Relaxed surfaces of Ta3Al (Cmcm)

Miller indices refer to the conventional cell with roughly a = 6.2 Å, b = 9.6 Å, c = 4.7 Å. A slab's termination, or an adsorbate's site, needn't be the most stable one. Unless it was free, the lattice is the bulk crystal's, which may come from another functional.

A (001) slab (4 Al and 12 Ta atoms), relaxed in r2SCAN:
16
Lattice="5.7017 0 0 -2.3132 5.2114 0 0 0 21.9015" pbc="T T F"
Al 2.899 1.822 7.136
Ta -1.212 4.495 7.474
Ta 0.002 1.913 7.625
Ta 1.641 4.433 7.625
Ta 1.742 0.825 9.663
Ta 3.341 3.285 9.663
Ta 4.622 0.702 9.839
Al 0.417 3.436 9.887
Al 2.971 1.775 12.015
Ta -1.234 4.509 12.063
Ta 0.048 1.927 12.238
Ta 1.647 4.386 12.238
Ta 1.748 0.778 14.276
Ta 3.386 3.298 14.276
Ta 4.6 0.716 14.427
Al 0.489 3.389 14.765

A (001) slab with H added as an adsorbate (8 Al, 1 H and 24 Ta atoms), relaxed in r2SCAN with the first 16 atoms held:
33
Lattice="3.3885 5.2114 0 -8.0149 5.2114 0 0 0 21.9015" pbc="T T F"
Al -2.802 1.822 5.886
Al -5.116 7.033 5.886
Ta -6.914 4.495 6.224
Ta -1.212 4.495 6.224
Ta 0.002 1.913 6.375
Ta -4.061 4.433 6.375
Ta 1.641 4.433 6.375
Ta -2.311 7.124 6.375
Ta -2.361 3.285 8.413
Ta -6.273 6.037 8.413
Ta -0.572 6.037 8.413
Ta -4.674 8.496 8.413
Ta -1.08 0.702 8.589
Al -5.284 3.436 8.637
Al 0.417 3.436 8.637
Ta -3.393 5.913 8.589
Al -2.732 1.777 10.762
Ta -6.939 4.512 10.81
Ta -1.235 4.51 10.831
Al -5.047 6.989 10.761
Ta 0.046 1.925 10.973
Ta -4.053 4.385 10.982
Ta 1.648 4.389 10.973
Ta -2.264 7.137 10.982
Ta -2.3 3.293 13.044
Ta -6.272 5.993 13.025
Ta -0.555 5.978 13.044
Ta -4.634 8.513 13.025
Ta -3.426 5.935 13.147
Ta -1.097 0.713 13.174
Al -5.214 3.39 13.499
Al 0.528 3.364 13.485
H -1.965 4.985 14.189

A (001) slab with H added as an adsorbate (8 Al, 1 H and 24 Ta atoms), relaxed in r2SCAN with the first 16 atoms held:
33
Lattice="3.3885 5.2114 0 -8.0149 5.2114 0 0 0 21.9015" pbc="T T F"
Al -2.802 1.822 5.886
Al -5.116 7.033 5.886
Ta -6.914 4.495 6.224
Ta -1.212 4.495 6.224
Ta 0.002 1.913 6.375
Ta -4.061 4.433 6.375
Ta 1.641 4.433 6.375
Ta -2.311 7.124 6.375
Ta -2.361 3.285 8.413
Ta -6.273 6.037 8.413
Ta -0.572 6.037 8.413
Ta -4.674 8.496 8.413
Ta -1.08 0.702 8.589
Al -5.284 3.436 8.637
Al 0.417 3.436 8.637
Ta -3.393 5.913 8.589
Al -2.734 1.778 10.785
Ta -6.932 4.507 10.814
Ta -1.24 4.514 10.819
Al -5.045 6.988 10.767
Ta 0.052 1.926 10.976
Ta -4.055 4.388 10.982
Ta 1.649 4.382 10.976
Ta -2.267 7.137 10.982
Ta -6.254 5.963 13.032
Ta -4.599 8.509 13.032
Ta -2.301 3.322 13.064
Ta -0.581 5.967 13.064
Ta -1.059 0.689 13.155
Ta -3.393 5.913 13.183
Al -5.214 3.39 13.493
Al 0.514 3.373 13.519
H -2.525 1.642 14.168
